Relaxed structures: Pm-3m PdCu3(100) on R-3m LaCuO2(01-12)

5 cells of PdCu3(100) on 3 of LaCuO2(01-12), with [010] along [2-1-10]; the film is strained by +4.5% and −0.9% in the plane and −1.9% along its normal. The learned potential PET-MAD placed the film on the substrate, for up to three pairs of terminations. DFT then relaxed up to 6 Å on each side of the interface, with the rest of the substrate held and the rest of the film rigid, and the same atoms of each slab alone.

The interface (78 Cu, 18 La, 36 O and 20 Pd atoms), relaxed in r2SCAN+rVV10:
152
Lattice="3.8319 0 0 0 18.1618 0 0 0 44.8" pbc="T T F"
O 0.004 4.649 7.019
O 0.004 10.703 7.019
O 0.004 16.757 7.019
La 1.919 5.849 7.504
La 1.919 11.903 7.504
La 1.919 17.957 7.504
Cu 0.006 2.964 7.595
Cu 0.006 9.018 7.595
Cu 0.006 15.072 7.595
O 0.005 1.242 8.099
O 0.005 7.296 8.099
O 0.005 13.35 8.099
O 1.921 5.856 9.853
O 1.921 11.91 9.853
O 1.921 17.964 9.853
La 0 1.182 10.497
Cu 1.92 4.185 10.523
La 0 7.236 10.497
Cu 1.92 10.239 10.523
La 0 13.29 10.497
Cu 1.92 16.293 10.523
O 1.917 2.508 11.168
O 1.917 8.562 11.168
O 1.917 14.616 11.168
O 0 1.064 12.931
O 0 7.118 12.931
O 0 13.172 12.931
La 1.916 2.416 13.589
Cu 0 5.443 13.589
La 1.916 8.47 13.589
Cu 0 11.497 13.589
La 1.916 14.524 13.589
Cu 0 17.551 13.589
O 0 3.768 14.246
O 0 9.822 14.246
O 0 15.876 14.246
O 1.916 2.276 16.02
O 1.916 8.33 16.02
O 1.916 14.384 16.02
Cu 1.916 0.602 16.678
La 0 3.628 16.678
Cu 1.916 6.655 16.678
La 0 9.682 16.678
Cu 1.916 12.709 16.678
La 0 15.736 16.678
O 1.916 4.981 17.335
O 1.916 11.034 17.335
O 1.916 17.088 17.335
O 0.021 3.456 19.116
O 3.776 9.513 19.103
O 0.032 15.573 19.098
Cu 0.033 1.765 19.688
Cu 3.822 7.839 19.736
La 1.849 10.849 19.746
Cu 3.805 13.901 19.701
La 1.942 4.771 19.822
La 1.953 16.899 19.786
O 0.046 0.115 20.378
O 0.033 6.179 20.408
O 3.743 12.245 20.356
O 1.775 10.994 22.144
O 1.971 4.777 22.223
O 1.986 16.807 22.198
La 3.705 12.305 22.728
La 0.084 0.178 22.763
La 0.044 6.187 22.79
Cu 1.82 9.349 22.892
Cu 1.876 15.243 23.115
O 2.022 1.498 23.211
O 1.965 7.621 23.367
Cu 2.111 3.429 23.638
O 1.69 13.503 23.719
Cu 2.144 1.424 25.213
Cu 2.23 8.482 25.216
Cu 0.328 10.379 25.324
Cu 0.463 14.344 25.327
Cu 0.276 3.369 25.357
Cu 2.191 12.276 25.353
Cu 2.358 16.038 25.425
Cu 2.232 5.057 25.475
Cu 0.393 17.637 25.58
Cu 0.339 6.732 25.654
Pd 2.263 10.412 27.021
Cu 0.33 1.433 27.077
Pd 2.236 3.153 27.12
Cu 0.337 12.286 27.052
Pd 2.324 14.109 27.137
Cu 0.341 8.661 27.152
Pd 2.287 17.823 27.182
Cu 0.331 4.971 27.278
Pd 2.261 6.87 27.252
Cu 0.384 15.898 27.253
Cu 0.342 3.165 28.949
Cu 2.262 8.715 28.947
Cu 0.353 10.496 28.897
Cu 2.266 12.245 28.881
Cu 0.38 14.047 28.932
Cu 2.286 15.932 28.938
Cu 0.366 17.767 28.948
Cu 2.265 1.409 28.961
Cu 2.256 4.985 28.95
Cu 0.35 6.854 28.979
Cu 0.355 1.391 30.721
Pd 2.271 3.207 30.721
Cu 0.355 5.023 30.721
Pd 2.271 6.84 30.721
Cu 0.355 8.656 30.721
Pd 2.271 10.472 30.721
Cu 0.355 12.288 30.721
Pd 2.271 14.104 30.721
Cu 0.355 15.92 30.721
Pd 2.271 17.736 30.721
Cu 2.271 1.391 32.52
Cu 0.355 3.207 32.52
Cu 2.271 5.023 32.52
Cu 0.355 6.84 32.52
Cu 2.271 8.656 32.52
Cu 0.355 10.472 32.52
Cu 2.271 12.288 32.52
Cu 0.355 14.104 32.52
Cu 2.271 15.92 32.52
Cu 0.355 17.736 32.52
Cu 0.353 1.39 34.286
Pd 2.27 3.207 34.29
Cu 0.353 5.023 34.286
Pd 2.27 6.84 34.29
Cu 0.353 8.655 34.286
Pd 2.27 10.472 34.29
Cu 0.353 12.287 34.286
Pd 2.27 14.104 34.29
Cu 0.353 15.92 34.286
Pd 2.27 17.737 34.29
Cu 2.274 1.391 36.084
Cu 0.353 3.205 36.07
Cu 2.274 5.024 36.084
Cu 0.353 6.838 36.07
Cu 2.274 8.656 36.084
Cu 0.353 10.47 36.07
Cu 2.274 12.288 36.084
Cu 0.353 14.102 36.07
Cu 2.274 15.921 36.084
Cu 0.353 17.735 36.07
Cu 0.355 1.389 37.719
Cu 0.355 5.022 37.719
Cu 0.355 8.654 37.719
Cu 0.355 12.287 37.719
Cu 0.355 15.919 37.719
Pd 2.269 3.208 37.877
Pd 2.269 6.84 37.877
Pd 2.269 10.473 37.877
Pd 2.269 14.105 37.877
Pd 2.269 17.738 37.877

The strained slab of Pm-3m PdCu3(100) alone (60 Cu and 20 Pd atoms), relaxed in r2SCAN+rVV10:
80
Lattice="3.8319 0 0 0 18.1618 0 0 0 25.6" pbc="T T F"
Cu 2.264 1.353 6.57
Cu 0.349 3.17 6.608
Cu 2.264 4.986 6.57
Cu 0.349 6.802 6.608
Cu 2.264 8.618 6.57
Cu 0.349 10.434 6.608
Cu 2.264 12.251 6.57
Cu 0.349 14.067 6.608
Cu 2.264 15.883 6.57
Cu 0.349 17.699 6.608
Cu 0.349 1.354 8.321
Pd 2.266 3.17 8.313
Cu 0.349 4.986 8.321
Pd 2.266 6.802 8.313
Cu 0.349 8.618 8.321
Pd 2.266 10.435 8.313
Cu 0.349 12.251 8.321
Pd 2.266 14.067 8.313
Cu 0.349 15.883 8.321
Pd 2.266 17.699 8.313
Cu 2.265 1.354 10.104
Cu 0.351 3.17 10.107
Cu 2.265 4.986 10.104
Cu 0.351 6.802 10.107
Cu 2.265 8.619 10.104
Cu 0.351 10.435 10.107
Cu 2.265 12.251 10.104
Cu 0.351 14.067 10.107
Cu 2.265 15.883 10.104
Cu 0.351 17.699 10.107
Cu 0.353 1.354 11.874
Pd 2.269 3.17 11.874
Cu 0.353 4.986 11.874
Pd 2.269 6.802 11.874
Cu 0.353 8.618 11.874
Pd 2.269 10.434 11.874
Cu 0.353 12.251 11.874
Pd 2.269 14.067 11.874
Cu 0.353 15.883 11.874
Pd 2.269 17.699 11.874
Cu 2.269 1.354 13.672
Cu 0.353 3.17 13.672
Cu 2.269 4.986 13.672
Cu 0.353 6.802 13.672
Cu 2.269 8.618 13.672
Cu 0.353 10.434 13.672
Cu 2.269 12.251 13.672
Cu 0.353 14.067 13.672
Cu 2.269 15.883 13.672
Cu 0.353 17.699 13.672
Cu 0.351 1.353 15.438
Pd 2.268 3.17 15.443
Cu 0.351 4.985 15.438
Pd 2.268 6.802 15.443
Cu 0.351 8.618 15.438
Pd 2.268 10.434 15.443
Cu 0.351 12.25 15.438
Pd 2.268 14.067 15.443
Cu 0.351 15.882 15.438
Pd 2.268 17.699 15.443
Cu 2.272 1.354 17.237
Cu 0.35 3.168 17.222
Cu 2.272 4.986 17.237
Cu 0.35 6.8 17.222
Cu 2.272 8.618 17.237
Cu 0.35 10.433 17.222
Cu 2.272 12.251 17.237
Cu 0.35 14.065 17.222
Cu 2.272 15.883 17.237
Cu 0.35 17.697 17.222
Cu 0.353 1.352 18.872
Cu 0.353 4.985 18.872
Cu 0.353 8.617 18.872
Cu 0.353 12.249 18.872
Cu 0.353 15.882 18.872
Pd 2.266 3.171 19.03
Pd 2.266 6.803 19.03
Pd 2.266 10.435 19.03
Pd 2.266 14.068 19.03
Pd 2.266 17.7 19.03

The interface (78 Cu, 18 La, 36 O and 20 Pd atoms), relaxed in r2SCAN+rVV10:
152
Lattice="3.8319 0 0 0 18.1618 0 0 0 44.8" pbc="T T F"
O 0.004 4.649 7.03
O 0.004 10.703 7.03
O 0.004 16.757 7.03
La 1.919 5.849 7.514
La 1.919 11.903 7.514
La 1.919 17.957 7.514
Cu 0.006 2.964 7.605
Cu 0.006 9.018 7.605
Cu 0.006 15.072 7.605
O 0.005 1.242 8.109
O 0.005 7.296 8.109
O 0.005 13.35 8.109
O 1.921 5.856 9.864
O 1.921 11.91 9.864
O 1.921 17.964 9.864
La 0 1.182 10.508
Cu 1.92 4.185 10.533
La 0 7.236 10.508
Cu 1.92 10.239 10.533
La 0 13.29 10.508
Cu 1.92 16.293 10.533
O 1.917 2.508 11.178
O 1.917 8.562 11.178
O 1.917 14.616 11.178
O 0 1.064 12.942
O 0 7.118 12.942
O 0 13.172 12.942
La 1.916 2.416 13.599
Cu 0 5.443 13.599
La 1.916 8.47 13.599
Cu 0 11.497 13.599
La 1.916 14.524 13.599
Cu 0 17.551 13.599
O 0 3.768 14.257
O 0 9.822 14.257
O 0 15.876 14.257
O 1.916 2.276 16.031
O 1.916 8.33 16.031
O 1.916 14.384 16.031
Cu 1.916 0.602 16.688
La 0 3.628 16.688
Cu 1.916 6.655 16.688
La 0 9.682 16.688
Cu 1.916 12.709 16.688
La 0 15.736 16.688
O 1.916 4.981 17.346
O 1.916 11.034 17.346
O 1.916 17.088 17.346
O 3.831 3.484 19.101
O 0.002 9.568 19.117
O 0 15.597 19.136
Cu 0 1.812 19.722
La 1.915 4.838 19.75
Cu 0 7.884 19.697
La 1.918 10.881 19.811
Cu 0.001 13.919 19.753
La 1.916 16.932 19.816
O 3.831 6.224 20.337
O 0 0.16 20.4
O 0.003 12.263 20.431
O 1.915 4.931 22.116
O 1.92 10.778 22.23
O 1.916 17.025 22.256
La 3.831 6.256 22.74
La 3.831 0.257 22.813
La 0.004 12.227 22.832
Cu 1.913 3.37 23
Cu 1.918 9.206 23.184
Cu 1.921 15.424 23.161
O 1.922 13.608 23.365
O 1.916 1.644 23.494
O 1.914 7.414 23.606
Pd 0.014 4.376 25.202
Pd 0.013 15.437 25.205
Pd 0.016 8.289 25.28
Cu 1.929 13.54 25.343
Cu 1.931 2.498 25.358
Cu 1.929 6.301 25.374
Pd 0.016 11.639 25.535
Cu 1.93 17.11 25.524
Pd 0.016 0.698 25.564
Cu 1.932 9.975 25.595
Cu 1.931 4.435 27.027
Cu 0.013 6.259 27.016
Cu 0.014 2.67 27.141
Cu 1.932 8.06 27.141
Cu 0.014 13.605 27.1
Cu 1.93 15.276 27.137
Cu 1.932 0.803 27.239
Cu 1.931 11.816 27.224
Cu 0.014 17.036 27.213
Cu 0.014 9.85 27.264
Pd 0.015 0.81 28.94
Cu 1.931 2.658 28.923
Pd 0.015 4.469 28.905
Cu 1.931 6.23 28.888
Pd 0.015 8.012 28.934
Pd 0.015 11.733 28.949
Cu 1.931 9.885 28.959
Cu 1.931 13.538 28.97
Pd 0.015 15.31 28.972
Cu 1.931 17.128 28.959
Cu 1.931 0.804 30.721
Cu 0.015 2.621 30.721
Cu 1.931 4.437 30.721
Cu 0.015 6.253 30.721
Cu 1.931 8.069 30.721
Cu 0.015 9.885 30.721
Cu 1.931 11.702 30.721
Cu 0.015 13.518 30.721
Cu 1.931 15.334 30.721
Cu 0.015 17.15 30.721
Pd 0.015 0.804 32.519
Cu 1.931 2.621 32.519
Pd 0.015 4.437 32.519
Cu 1.931 6.253 32.519
Pd 0.015 8.069 32.519
Cu 1.931 9.885 32.519
Pd 0.015 11.702 32.519
Cu 1.931 13.518 32.519
Pd 0.015 15.334 32.519
Cu 1.931 17.15 32.519
Cu 1.928 0.803 34.286
Cu 0.005 2.621 34.289
Cu 1.928 4.436 34.286
Cu 0.005 6.253 34.289
Cu 1.928 8.068 34.286
Cu 0.005 9.886 34.289
Cu 1.928 11.7 34.286
Cu 0.005 13.518 34.289
Cu 1.928 15.333 34.286
Cu 0.005 17.151 34.289
Pd 0.011 0.804 36.08
Cu 1.926 2.62 36.072
Pd 0.011 4.437 36.08
Cu 1.926 6.252 36.072
Pd 0.011 8.069 36.08
Cu 1.926 9.884 36.072
Pd 0.011 11.701 36.08
Cu 1.926 13.517 36.072
Pd 0.011 15.334 36.08
Cu 1.926 17.149 36.072
Cu 1.928 0.803 37.784
Cu 0.01 2.621 37.823
Cu 1.928 4.435 37.784
Cu 0.01 6.253 37.823
Cu 1.928 8.067 37.784
Cu 0.01 9.886 37.823
Cu 1.928 11.7 37.784
Cu 0.01 13.518 37.823
Cu 1.928 15.332 37.784
Cu 0.01 17.15 37.823

The strained slab of Pm-3m PdCu3(100) alone (60 Cu and 20 Pd atoms), relaxed in r2SCAN+rVV10:
80
Lattice="3.8319 0 0 0 18.1618 0 0 0 25.6" pbc="T T F"
Pd 0.018 0.804 6.566
Pd 0.018 4.436 6.566
Pd 0.018 8.069 6.566
Pd 0.018 11.7 6.565
Pd 0.018 15.333 6.566
Cu 1.934 2.62 6.697
Cu 1.934 6.253 6.696
Cu 1.934 9.884 6.695
Cu 1.933 13.517 6.696
Cu 1.934 17.149 6.695
Cu 0.018 2.62 8.347
Cu 0.018 6.253 8.347
Cu 0.019 9.885 8.347
Cu 0.017 13.516 8.347
Cu 0.018 17.149 8.347
Cu 1.934 0.803 8.36
Cu 1.934 4.436 8.361
Cu 1.934 8.069 8.361
Cu 1.934 11.7 8.36
Cu 1.934 15.333 8.36
Cu 1.935 2.62 10.149
Cu 1.935 6.253 10.149
Cu 1.935 9.885 10.15
Cu 1.935 13.517 10.149
Cu 1.935 17.149 10.149
Pd 0.019 0.804 10.154
Pd 0.019 4.436 10.154
Pd 0.019 8.069 10.154
Pd 0.019 11.701 10.154
Pd 0.019 15.333 10.153
Cu 1.936 0.804 11.928
Cu 0.02 2.62 11.928
Cu 1.936 4.436 11.928
Cu 0.02 6.252 11.928
Cu 1.936 8.068 11.928
Cu 0.02 9.885 11.928
Cu 1.936 11.701 11.928
Cu 0.02 13.517 11.928
Cu 1.936 15.333 11.928
Cu 0.02 17.149 11.928
Pd 0.02 0.804 13.726
Cu 1.936 2.62 13.726
Pd 0.02 4.436 13.726
Cu 1.936 6.252 13.726
Pd 0.02 8.068 13.726
Cu 1.936 9.885 13.726
Pd 0.02 11.701 13.726
Cu 1.936 13.517 13.726
Pd 0.02 15.333 13.726
Cu 1.936 17.149 13.726
Cu 1.933 0.802 15.493
Cu 0.009 2.62 15.497
Cu 1.933 4.435 15.493
Cu 0.009 6.253 15.497
Cu 1.933 8.067 15.493
Cu 0.009 9.885 15.497
Cu 1.933 11.7 15.493
Cu 0.009 13.517 15.497
Cu 1.933 15.332 15.493
Cu 0.009 17.15 15.497
Pd 0.016 0.803 17.287
Cu 1.931 2.619 17.279
Pd 0.016 4.436 17.287
Cu 1.931 6.251 17.279
Pd 0.016 8.068 17.287
Cu 1.931 9.884 17.279
Pd 0.016 11.701 17.287
Cu 1.931 13.516 17.279
Pd 0.016 15.333 17.287
Cu 1.931 17.148 17.279
Cu 1.933 0.802 18.992
Cu 0.015 2.62 19.03
Cu 1.933 4.434 18.992
Cu 0.015 6.252 19.03
Cu 1.933 8.067 18.992
Cu 0.015 9.885 19.03
Cu 1.933 11.699 18.992
Cu 0.015 13.517 19.03
Cu 1.933 15.331 18.992
Cu 0.015 17.149 19.03
